Relaxed structures from a DFT study of a free-standing (101) film of 2 cation layers cut from tetragonal (P42/nmc) ZrO2; indexed on a 3.6 × 3.6 × 5.2 Å cell, with 4 H2O taken up on each face per 45 Å² cell

They can include metastable forms, forms that only their symmetry keeps from distorting, and reference structures, such as a clean host or a free molecule. Many lattices were held, and may come from another functional. Learned potentials proposed many of the starting structures, and made any amorphous part.

A film (16 H, 24 O and 8 Zr atoms), relaxed in r2SCAN+rVV10:
48
Lattice="7.1895 0 0 3.5947 6.3247 0 0 0 22.8" pbc="T T F"
H 1.805 1.198 7
H 5.399 1.198 7
H 2.847 3.262 7.49
H 4.357 3.263 7.49
H 6.442 3.262 7.49
H 7.952 3.263 7.491
O 3.602 3.889 7.591
O 7.197 3.888 7.591
O 1.805 1.879 7.677
O 5.4 1.879 7.676
H 3.603 6.115 7.918
H 7.198 6.116 7.918
O 3.603 6.323 8.857
O 7.198 6.323 8.858
O 5.399 3.645 9.573
O 8.994 3.645 9.573
Zr 1.804 1.446 9.742
Zr 5.399 1.446 9.741
Zr 3.602 4.457 9.999
Zr 7.196 4.456 10
O 3.602 2.12 10.427
O 7.196 2.12 10.426
O 5.4 5.937 10.766
O 8.995 5.937 10.766
O 3.602 4.335 12.033
O 7.197 4.335 12.033
O 1.804 1.827 12.371
O 5.399 1.827 12.372
Zr 5.399 5.815 12.799
Zr 8.994 5.816 12.799
Zr 3.602 2.502 13.057
Zr 7.196 2.502 13.058
O 3.602 0.303 13.225
O 7.196 0.303 13.226
O 5.399 3.948 13.941
O 8.993 3.948 13.941
H 5.4 4.156 14.881
H 8.995 4.155 14.881
O 3.602 2.067 15.122
O 7.197 2.067 15.123
O 1.805 0.057 15.208
O 5.399 0.057 15.208
H 1.05 0.682 15.308
H 2.56 0.684 15.308
H 4.644 0.683 15.308
H 6.154 0.683 15.308
H 3.604 2.747 15.799
H 7.198 2.747 15.8
